Relaxed surfaces of SmHfF7 (P21)

Miller indices refer to the conventional cell with roughly a = 6.2 Å, b = 5.7 Å, c = 8.3 Å, beta = 102.2°. A slab's termination, or an adsorbate's site, needn't be the most stable one. Unless it was free, the lattice is the bulk crystal's, which may come from another functional.

A (001) slab (28 F, 4 Hf and 4 Sm atoms), relaxed in r2SCAN:
36
Lattice="5.7977 0 0 0 6.1478 0 0 0 32.0127" pbc="T T F"
F 2.834 2.455 7.694
F 4.455 0.975 9.527
F 1.557 0.86 9.613
Hf 2.948 2.347 9.588
F 4.386 3.782 9.688
F 1.581 3.843 9.838
Sm 5.794 5.46 10.5
F 3.008 2.152 11.635
F 3.96 5.732 11.757
F 1.027 0.262 12.203
F 0.118 3.849 12.207
Sm 2.909 0.623 13.441
F 4.46 2.303 14.024
F 1.423 2.255 14.134
Hf 0.071 3.727 14.21
F 1.647 4.966 14.309
F 4.567 5.243 14.296
F 2.926 0.741 15.82
F 0.027 3.575 16.193
F 1.668 5.221 17.716
F 4.546 5.497 17.703
Hf 2.97 0.588 17.803
F 4.322 2.061 17.878
F 1.561 2.013 17.989
Sm 0.01 3.692 18.572
F 3.017 0.467 19.806
F 3.926 4.054 19.81
F 1.062 4.731 20.256
F 0.109 2.163 20.377
Sm 2.896 5.004 21.512
F 4.48 0.472 22.175
F 1.487 0.534 22.325
Hf 0.049 1.969 22.425
F 4.456 3.456 22.4
F 1.556 3.341 22.486
F 5.733 1.861 24.318

A (110) slab (42 F, 6 Hf and 6 Sm atoms), relaxed in r2SCAN with the first 21 atoms held:
54
Lattice="8.3161 0 0 1.3543 8.3411 0 0 0 28.2988" pbc="T T F"
F 2.873 5.52 11.898
F 0.132 0.524 12.009
F 6.704 4.968 12.232
F 5.812 0.807 12.43
F 8.184 3.01 13.638
Sm 1.35 1.34 13.726
F 9.049 5.633 13.739
F 2.504 3.422 13.934
Hf 2.713 5.411 13.898
F 2.967 7.395 13.918
F 4.687 5.183 14.061
F 3.629 0.874 14.195
Hf 5.603 0.703 14.418
Sm 6.966 4.699 14.511
F 6.798 7.042 14.459
F 7.583 0.537 14.634
F 5.746 2.694 14.626
F 2.57 5.552 15.894
F 1.518 1.209 16.066
F 8.448 4.554 16.177
F 5.349 0.656 16.401
F 2.736 1.163 7.691
F 7.242 5.086 8.341
F 2.771 3.479 9.324
F 9.467 7.352 9.379
F 0.634 1.584 9.522
Hf 2.656 1.437 9.588
F 4.668 1.233 9.756
Sm 2.633 5.748 9.772
F 4.908 5.237 9.887
F 3.777 7.762 9.85
Hf 6.904 5.04 10.236
F 6.733 3.02 10.279
F 7.068 7.042 10.447
Sm 6.933 0.707 10.45
F 8.928 4.899 10.45
F 2.513 1.703 11.585
F 5.797 4.645 16.555
F 8.202 7.028 16.991
Sm 1.265 5.469 17.933
F 2.609 7.434 17.917
F 7.825 1.163 18.018
F 1.644 3.083 18.075
Hf 1.538 1.073 18.169
F 3.512 0.732 18.332
F 3.603 4.859 18.404
Sm 5.877 0.052 18.494
F 5.553 2.501 18.606
Hf 5.579 4.522 18.639
F 5.875 6.548 18.63
F 7.602 4.494 18.734
F 8.656 6.962 19.481
F 1.331 1.075 20.06
F 5.41 4.532 20.533

A (100) slab (28 F, 4 Hf and 4 Sm atoms), relaxed in r2SCAN:
36
Lattice="5.7977 0 0 0 8.3161 0 0 0 28.1397" pbc="T T F"
F 1.062 5.456 7.597
F 4.093 5.742 8.401
F 0.212 7.786 9.03
Hf 0.038 5.701 9.175
F 5.788 3.631 9.472
Sm 0.012 1.402 10.288
F 1.68 5.864 10.435
F 3.884 0.341 10.613
F 4.805 6.055 10.976
F 1.761 2.528 11.403
F 1.075 8.314 11.543
F 4.639 2.582 11.833
Sm 2.947 6.998 11.947
F 2.965 4.705 12.634
Hf 2.985 2.752 12.998
F 3.071 0.763 13.196
F 1.393 6.653 13.665
F 4.396 6.811 13.826
F 1.498 2.86 14.314
F 4.292 3.017 14.475
F 0.172 0.591 14.943
Hf 0.086 6.918 15.142
F 0.066 4.966 15.506
Sm 0.048 2.673 16.193
F 1.74 7.088 16.307
F 3.974 1.357 16.597
F 4.66 7.142 16.737
F 1.906 3.615 17.163
F 0.985 1.014 17.526
F 4.579 3.807 17.705
Sm 2.911 8.268 17.852
F 2.889 6.04 18.668
Hf 2.936 3.97 18.964
F 3.111 1.884 19.11
F 1.194 3.928 19.739
F 3.961 4.214 20.543

A (11-1) slab (42 F, 6 Hf and 6 Sm atoms), relaxed in r2SCAN with the first 19 atoms held:
54
Lattice="8.4504 0 0 3.1399 8.6353 0 0 0 28.33" pbc="T T F"
F 4.168 7.928 11.79
F 6.536 2.361 12.676
F 6.705 8.236 12.758
F 2.541 2.144 12.991
Sm 2.696 7.059 13.266
Hf 6.858 6.397 13.524
F 8.86 6.56 13.482
F 4.871 6.341 13.792
F 7.912 0.529 14.007
F 2.583 4.804 13.995
F 7.006 4.559 14.283
Hf 2.674 2.987 14.811
F 4.672 3.103 14.788
F 9.126 2.938 14.861
Sm 6.911 2.297 14.995
F 6.945 7.141 15.378
F 2.773 1.167 15.632
F 2.745 7.05 15.654
F 5.501 0.739 15.752
F 2.121 4.188 7.637
F 2.696 6.774 8.732
F 6.584 0.907 9.017
F 4.455 4.879 9.239
Hf 2.379 4.992 9.365
F 8.77 5.317 9.371
Sm 6.549 5.581 9.496
F 6.191 7.738 9.748
F 2.44 3.066 10.135
F 6.655 3.423 10.07
Hf 6.655 1.488 10.842
F 8.672 1.651 10.833
F 4.63 1.447 10.858
Sm 2.408 0.914 11.145
F 2.436 5.621 11.295
F 6.709 5.65 11.633
F 9.867 8.306 11.612
F 8.073 1.051 16.627
F 2.669 3.788 16.589
F 6.949 3.707 16.763
F 4.928 7.823 17.233
Sm 7.178 8.448 17.265
Hf 2.924 7.915 17.575
F 9.362 7.988 17.863
F 7.181 6.27 18.018
F 2.802 6.055 18.331
F 3.512 1.677 18.366
F 9.088 4.047 18.608
F 5.045 4.51 18.645
Hf 7.072 4.303 18.779
Sm 2.905 3.813 19.013
F 0.247 0.086 19.225
F 6.738 2.457 19.175
F 7.186 5.014 20.532
F 2.805 3.712 21.033

A (10-1) slab (42 F, 6 Hf and 6 Sm atoms), relaxed in r2SCAN:
54
Lattice="5.7977 0 0 0 9.1885 0 0 0 33.2695" pbc="T T F"
F 2.921 4.01 7.863
F 4.735 2.703 9.414
Hf 3.161 3.992 9.745
F 4.221 5.718 9.977
F 1.613 2.728 10.081
F 1.829 5.478 10.193
F 1.313 9.08 10.806
F 4.286 9.116 10.85
Sm 2.814 7.425 11.135
Sm 5.688 1.71 11.292
F 3.72 3.237 11.559
F 0.991 6.644 12.289
F 0.277 3.858 12.368
F 4.064 6.066 12.582
F 1.493 1.502 13.061
F 4.477 1.369 13.298
F 2.882 8.354 13.254
Hf 5.742 5.454 13.514
Hf 2.861 0.842 14.366
F 1.655 4.966 14.451
F 5.692 7.145 14.596
F 4.614 4.539 14.88
F 2.771 2.567 15.345
F 1.457 0.027 15.554
F 4.178 0.131 15.698
Sm 2.799 4.672 16.471
F 3.849 6.637 16.469
F 0.951 5.965 16.8
Sm 5.698 7.929 16.799
F 1.279 3.282 17.571
F 4.355 3.386 17.715
F 5.669 0.846 17.924
F 1.715 8.062 18.389
F 2.793 5.457 18.673
F 4.554 7.636 18.818
Hf 5.759 2.571 18.903
Hf 2.843 7.147 19.756
F 1.578 2.045 19.972
F 5.781 4.248 20.015
F 4.392 1.911 20.208
F 1.166 6.536 20.688
F 3.176 8.744 20.901
F 3.89 5.957 20.98
F 0.821 0.176 21.711
Sm 2.79 1.703 21.978
Sm 5.713 5.177 22.134
F 1.387 3.485 22.419
F 4.212 3.521 22.463
F 4.728 7.124 23.076
F 4.512 0.685 23.188
F 1.322 6.884 23.293
Hf 0.262 8.609 23.524
F 1.836 0.711 23.856
F 0.022 8.592 25.407

A (210) slab (56 F, 8 Hf and 8 Sm atoms), relaxed in r2SCAN with the first 36 atoms held:
72
Lattice="8.3161 0 0 1.3543 13.0543 0 0 0 29.2697" pbc="T T F"
F 0.132 0.82 12.093
F 0.733 6.214 12.102
Hf 2.713 6.055 12.324
F 6.798 7.779 12.334
F 5.812 1.223 12.403
F 4.687 5.89 12.551
F 8.184 3.696 12.843
F 2.504 4.181 12.993
Sm 6.966 5.575 13.132
F 2.873 10.669 13.057
Sm 1.35 2.142 13.461
F 6.704 10.252 13.55
F 5.746 3.712 13.88
F 3.629 1.85 14.054
F 2.57 6.825 14.17
Hf 5.603 1.759 14.319
F 1.613 0.036 14.372
F 7.583 1.67 14.577
F 8.448 5.97 14.757
F 9.049 11.364 14.765
Hf 2.713 11.205 14.987
F 6.798 12.929 14.998
F 5.812 6.372 15.066
F 4.687 11.04 15.214
F 8.184 8.845 15.507
F 1.518 2.765 15.72
F 2.504 9.331 15.656
Sm 6.966 10.725 15.795
Sm 1.35 7.292 16.124
F 5.349 2.348 16.213
F 5.746 8.861 16.544
F 3.629 6.999 16.717
F 2.57 11.975 16.834
F 1.613 5.186 17.036
Hf 5.603 6.909 16.982
F 7.583 6.82 17.241
F 2.876 1.374 8.087
F 3.689 11.677 9.096
F 0.583 0.91 9.488
Hf 2.598 0.532 9.775
F 7.356 9.196 9.806
F 4.665 0.551 9.896
F 9.469 11.542 10.163
F 2.884 5.442 10.505
Sm 6.94 0.308 10.611
Sm 2.85 10.249 10.927
F 2.466 1.9 11.222
F 5.076 9.774 11.181
F 7.135 11.636 11.361
F 3.753 12.334 11.41
F 2.925 7.994 11.565
Hf 7.054 9.63 11.658
F 9.05 9.597 11.875
F 6.857 0.741 17.324
F 8.546 10.966 17.423
F 7.835 3.388 17.511
F 5.584 4.917 17.478
F 5.837 11.66 17.579
Hf 1.534 3.291 17.753
F 3.517 3.193 17.993
F 1.288 1.35 18.118
Sm 5.856 2.583 18.346
Sm 9.498 12.652 18.682
F 5.327 7.273 18.832
F 4.481 0.925 19.016
F 3.438 12.133 19.401
F 1.275 3.9 19.535
Hf 5.49 11.994 19.623
F 7.307 1.522 19.69
F 7.565 11.989 19.75
F 5.43 10.11 19.878
F 5.367 12.601 21.425

A (13-1) slab (84 F, 12 Hf and 12 Sm atoms), relaxed in r2SCAN with the first 54 atoms held:
108
Lattice="9.1885 0 0 0.5255 17.2837 0 0 0 29.2105" pbc="T T F"
F 6.405 11.711 12.14
F 1.369 16.306 12.144
F 1.625 3.344 12.2
F 8.875 1.491 12.329
Sm 4.668 6.893 12.319
F 6.197 2.401 12.378
Hf 8.881 15.268 12.472
F 1.789 10.868 12.598
F 2.51 5.968 12.662
F 7.204 14.238 12.794
F 7.865 9.588 13.044
Hf 0.833 4.966 13.063
Sm 5.046 13.305 13.113
F 2.883 0.543 13.192
F 6.614 7.272 13.348
F 3.417 8.552 13.417
F 8.345 3.955 13.465
F 8.149 16.788 13.557
F 9.292 6.598 13.96
F 4.257 11.193 13.965
F 5.038 15.514 14.021
Sm 7.556 1.78 14.139
F 3.1 13.662 14.15
F 9.61 14.571 14.198
Hf 2.58 10.155 14.292
F 4.676 5.755 14.419
F 5.398 0.855 14.482
F 0.903 9.125 14.615
F 1.565 4.475 14.865
Sm 7.934 8.192 14.933
Hf 4.246 17.137 14.883
F 6.297 12.714 15.012
F 0.314 2.159 15.169
F 6.305 3.439 15.238
F 2.57 16.126 15.285
F 1.849 11.675 15.378
F 2.992 1.485 15.781
F 7.144 6.08 15.785
F 7.925 10.401 15.841
F 5.987 8.549 15.97
F 3.309 9.458 16.019
Sm 1.78 13.951 15.96
Hf 5.468 5.042 16.113
F 7.564 0.642 16.239
F 8.811 13.026 16.303
F 3.791 4.012 16.435
Hf 7.134 12.024 16.704
F 4.978 16.645 16.685
Sm 1.633 3.079 16.754
F 9.184 7.601 16.833
F 3.727 14.329 16.989
F 5.457 11.013 17.106
F 0.53 15.61 17.058
F 4.736 6.562 17.199
F 2.767 15.446 7.78
F 5.438 14.906 8.769
F 4.566 3.905 9.113
F 3.256 12.951 9.101
Hf 3.653 14.96 9.388
F 6.294 10.677 9.554
F 5.864 1.3 9.676
F 7.308 3.681 10.143
F 3.191 16.86 10.075
F 1.826 14.462 10.345
Hf 5.556 2.995 10.483
F 7.961 8.445 10.474
F 8.927 11.025 10.623
Sm 1.714 12.264 10.687
F 8.306 15.767 10.725
F 3.661 2.164 11.09
Hf 7.17 10.056 11.125
F 4.407 14.69 11.344
Sm 1.704 1.137 11.406
F 9.337 5.604 11.406
F 5.459 8.867 11.485
F 5.095 4.896 11.569
F 3.653 12.244 11.65
F 9.531 13.368 12.003
F 1.569 5.349 17.297
F 0.81 1.033 17.558
Sm 4.625 8.91 17.728
F 6.486 13.575 17.77
F 6.132 4.277 17.893
F 1.887 12.727 18.004
Hf 8.893 17.186 17.968
F 2.562 7.896 18.296
F 7.173 16.2 18.36
Hf 0.901 6.79 18.486
F 7.812 11.409 18.514
Sm 5.034 15.274 18.512
F 0.514 3.382 18.673
F 8.32 5.786 18.734
F 7.472 1.605 18.761
F 3.478 10.535 18.819
F 6.352 9.024 19.178
Sm 7.673 3.724 19.478
F 4.126 13.432 19.584
F 9.214 8.16 19.697
F 4.17 16.75 19.651
F 9.548 16.825 19.714
Hf 2.574 12.134 19.858
F 1.567 5.839 20.006
F 0.985 10.815 20.002
Sm 8.088 10.02 20.263
F 1.443 13.41 20.71
F 7.228 3.987 21.441
F 3.444 11.399 21.394
F 7.472 10.381 22.158

A (111) slab (42 F, 6 Hf and 6 Sm atoms), relaxed in r2SCAN with the first 21 atoms held:
54
Lattice="8.4504 0 0 2.6449 9.7865 0 0 0 27.3956" pbc="T T F"
F 6.511 6.471 11.9
F 2.088 6.848 11.93
F 3.439 1.97 11.972
F 6.519 3.74 12.683
F 2.064 4.123 12.673
Hf 6.363 8.164 12.944
F 4.376 7.914 13.055
F 8.365 8.294 13.05
F 1.028 0.68 13.165
Sm 10.651 8.762 13.328
F 6.75 1.029 13.441
F 3.565 0.078 13.983
Sm 2.439 2.208 13.982
F 4.654 2.692 14.422
Hf 6.652 2.761 14.433
F 8.649 2.848 14.514
F 6.45 7.099 14.634
F 2.25 6.822 14.722
F 2.534 4.111 15.396
F 6.561 4.488 15.426
F 10.557 9.397 15.468
F 7.638 2.22 8.053
F 10.425 9.119 8.109
Hf 7.735 0.778 9.343
F 2.582 6.031 9.257
F 1.371 0.84 9.408
F 5.67 0.575 9.462
F 5.009 3.116 9.558
Sm 3.554 1.4 9.949
F 2.326 3.345 9.967
F 7.497 2.446 10.626
F 8.662 5.081 10.58
Sm 6.446 4.434 10.654
Hf 2.245 5.156 10.925
F 10.475 9.513 11.062
F 4.269 5.056 11.188
F 6.236 9.177 11.154
F 8.166 8.32 15.858
F 2.302 1.33 16.074
F 6.558 1.766 16.153
F 8.87 5.668 16.507
Hf 2.472 5.779 16.522
F 4.492 6.001 16.586
Sm 6.824 6.719 16.787
F 5.468 8.519 16.808
Sm 9.332 9.445 17.34
F 2.199 7.551 17.437
F 4.553 0.58 17.767
F 0.426 0.368 17.962
Hf 2.489 0.456 17.965
F 2.492 4.856 18.175
F 8.016 7.777 18.334
F 2.524 2.091 18.926
F 5.214 9.004 19.421

A (12-1) slab (56 F, 8 Hf and 8 Sm atoms), relaxed in r2SCAN with the first 33 atoms held:
72
Lattice="9.1885 0 0 3.4131 12.3062 0 0 0 27.404" pbc="T T F"
F 2.51 6.5 11.517
F 6.197 2.93 11.764
F 8.875 2.023 11.85
F 3.417 9.167 11.882
F 6.614 7.891 12.003
F 4.257 11.86 12.033
Hf 10.021 5.569 12.062
Hf 11.769 10.882 12.51
F 8.345 4.628 12.609
F 9.292 7.315 12.708
F 2.883 1.213 12.844
F 10.092 9.911 12.981
F 4.676 6.549 13.286
F 7.624 0.24 13.359
Sm 7.934 9.035 13.435
Sm 7.556 2.577 13.598
F 1.565 5.349 13.917
F 7.925 11.355 14.006
F 5.398 1.713 14.074
F 3.309 10.448 14.321
F 6.305 4.38 14.439
F 5.987 9.542 14.407
Hf 3.721 0.781 14.619
F 9.502 3.103 14.56
F 7.144 7.073 14.59
Hf 5.468 6.095 15.067
F 5.457 12.147 15.166
F 2.992 2.527 15.265
F 9.184 8.732 15.401
F 3.791 5.124 15.538
F 7.564 1.761 15.843
F 4.736 7.759 15.916
Sm 1.633 4.248 15.992
F 4.752 4.149 8.264
F 7.646 10.467 8.482
F 5.816 1.534 9.159
F 7.358 3.9 9.467
F 5.233 11.899 9.612
Hf 5.565 3.312 9.783
F 5.5 9.075 9.835
Hf 6.827 10.642 10.179
F 3.567 2.723 10.349
F 9.389 5.838 10.293
F 5.113 5.282 10.687
F 3.87 0.155 10.81
F 11.077 11.308 10.797
Sm 1.769 1.495 10.915
Sm 4.681 7.377 11.09
F 8.349 9.682 11.08
F 1.644 3.748 11.731
F 6.292 10.375 12.146
Sm 4.64 10.114 16
F 10.78 6.565 16.257
F 4.313 0.589 16.569
F 2.586 9.231 16.824
F 6.118 5.599 16.965
F 0.871 2.309 17.128
Hf 10.094 8.199 17.133
F 3.441 11.892 17.055
F 6.305 10.517 17.527
Hf 8.39 1.311 17.638
F 8.306 7.267 17.561
F 9.706 4.802 17.872
F 6.659 0.331 18.102
F 9.273 9.816 18.074
F 7.487 3.094 18.195
Sm 8.03 11.647 18.393
Sm 7.681 5.325 18.572
F 10.652 7.528 18.846
F 8.978 1.157 19.448
F 4.02 0.035 20.206
F 7.199 5.785 20.495

A (12-1) slab (84 F, 12 Hf and 12 Sm atoms), relaxed in r2SCAN with the first 34 atoms held:
108
Lattice="9.1885 0 0 3.4131 12.3062 0 0 0 32.5179" pbc="T T F"
F 7.925 11.355 14.006
F 5.398 1.713 14.074
F 3.309 10.448 14.321
F 6.305 4.38 14.439
F 5.987 9.542 14.407
Hf 3.721 0.781 14.619
F 9.502 3.103 14.56
F 7.144 7.073 14.59
Hf 5.468 6.095 15.067
F 5.457 12.147 15.166
F 2.992 2.527 15.265
F 9.184 8.732 15.401
F 3.791 5.124 15.538
F 7.564 1.761 15.843
F 4.736 7.759 15.916
Sm 1.633 4.248 15.992
Sm 4.668 10.096 16.155
F 4.452 0.561 16.474
F 10.813 6.567 16.563
F 11.698 9.231 16.631
F 6.197 5.661 16.878
F 8.875 4.755 16.964
F 3.417 11.898 16.996
F 0.843 2.285 17.147
F 6.614 10.622 17.117
Hf 10.021 8.3 17.176
Hf 8.356 1.308 17.624
F 8.345 7.359 17.723
F 9.292 10.046 17.822
F 2.883 3.944 17.958
F 6.679 0.337 18.095
F 4.676 9.28 18.4
F 7.624 2.971 18.473
Sm 7.934 11.766 18.549
F 4.75 4.01 8.107
F 7.53 10.596 8.413
F 5.932 1.592 9.331
F 7.329 4.047 9.529
F 5.446 8.932 9.523
F 5.163 11.936 9.525
Hf 5.533 3.413 9.742
Hf 6.587 10.557 10.038
F 3.606 2.648 10.312
F 9.426 6.084 10.318
F 4.993 5.38 10.51
F 11.044 11.462 10.765
Sm 1.814 1.494 10.978
F 8.189 9.752 10.987
F 7 12.191 11.133
Sm 4.75 7.472 11.19
F 1.636 3.81 11.591
F 2.667 6.488 11.598
F 8.937 2.006 11.705
F 6.024 3.102 11.79
F 3.272 9.176 11.787
F 5.881 9.717 11.841
Hf 10.075 5.619 12.028
F 6.806 7.38 11.961
F 4.264 11.918 12.105
Hf 11.712 10.937 12.456
F 8.403 4.676 12.641
F 9.41 7.345 12.849
F 2.753 1.43 13.013
F 10.027 10.007 13.033
Sm 7.867 9.017 13.176
F 7.671 0.307 13.409
Sm 7.548 2.624 13.355
F 4.623 6.703 13.395
F 1.589 5.348 14.017
Sm 7.545 5.315 18.626
F 10.886 7.896 18.994
F 4.523 1.788 19.263
F 5.417 4.47 19.29
F 9.026 0.898 19.523
F 6.186 7.101 19.569
F 5.986 12.283 19.553
Hf 3.719 3.549 19.671
F 7.145 9.807 19.831
F 8.944 6.431 20.141
Hf 5.446 8.835 20.151
F 2.925 5.305 20.305
F 2.098 2.563 20.374
F 9.046 11.746 20.728
F 7.787 4.206 20.822
F 3.793 7.921 20.887
Sm 10.83 7.03 21.057
F 4.748 10.498 21.105
Sm 1.228 0.522 21.197
F 10.52 9.377 21.182
F 4.326 3.41 21.636
F 11.747 11.979 21.91
F 6.185 8.348 22.024
F 10.153 5.008 22.155
F 9.362 2.255 22.35
Hf 10.074 10.955 22.31
F 2.979 0.885 22.601
Hf 8.488 4.03 22.705
F 8.33 10.037 22.846
F 7.487 5.79 23.049
F 9.81 7.54 23.012
F 6.758 3.03 23.146
F 5.945 0.223 23.396
Sm 4.691 2.089 23.408
Sm 7.727 7.975 23.61
F 10.872 10.178 23.866
F 8.993 4.073 24.549
F 4.044 2.833 25.178
F 7.164 8.269 25.541

A (120) slab (56 F, 8 Hf and 8 Sm atoms), relaxed in r2SCAN with the first 34 atoms held:
72
Lattice="8.3161 0 0 2.7086 13.3214 0 0 0 28.654" pbc="T T F"
F 5.812 0.317 11.98
F 7.1 6.822 12.046
F 2.087 9.891 12.124
Hf 4.067 9.631 12.206
F 6.041 9.363 12.289
Sm 8.32 8.762 12.565
F 4.321 11.508 12.845
F 2.873 4.961 12.95
F 6.704 4.331 13.094
F 8.152 11.004 13.248
Sm 1.35 0.418 13.378
F 6.338 13.15 13.677
F 8.184 2.032 13.816
Hf 8.312 12.919 13.836
F 10.292 12.693 13.989
F 9.802 8.103 14.101
F 3.925 9.139 14.145
F 2.504 2.33 14.227
F 7.167 8.24 14.59
F 5.746 1.423 14.656
F 9.049 4.492 14.733
Hf 2.713 4.231 14.815
F 4.687 3.964 14.898
Sm 6.966 3.363 15.175
F 2.967 6.109 15.455
F 4.227 12.883 15.56
F 8.058 12.254 15.704
F 6.798 5.605 15.858
Sm 2.704 8.341 15.988
F 4.983 7.751 16.287
Hf 6.958 7.52 16.446
F 9.539 9.954 16.426
F 8.937 7.294 16.599
F 2.57 3.74 16.755
F 2.829 2.288 7.617
F 5.164 13.157 9.091
F 0.558 1.815 9.293
Hf 2.649 1.704 9.433
F 7.227 5.524 9.404
F 4.707 1.394 9.568
F 2.746 3.767 9.91
Sm 6.933 1.018 10.18
F 4.169 10.028 10.314
F 6.714 3.07 10.731
F 4.913 5.264 10.918
Sm 2.632 5.793 10.986
F 9.457 7.466 11.011
Hf 6.899 5.055 11.247
F 0.075 0.081 11.394
F 2.405 1.481 11.441
F 8.91 4.786 11.373
F 3.777 7.632 11.701
F 8.537 2.638 16.558
F 3.87 10.226 16.577
F 5.876 2.676 17.048
F 7.063 9.458 16.99
F 10.379 12.312 17.333
Hf 4.04 12.028 17.52
F 6.034 11.885 17.596
Sm 8.301 11.309 17.872
F 1.471 0.555 18.218
F 6.71 7.027 18.254
F 5.459 0.262 18.443
Sm 1.306 2.894 18.533
F 3.49 2.301 18.917
F 1.042 4.889 18.91
Hf 5.531 2.23 19.115
F 7.578 2.178 19.229
F 3.84 11.187 19.199
F 5.509 4.124 19.333
F 8.977 10.278 19.499
F 5.404 1.678 20.926
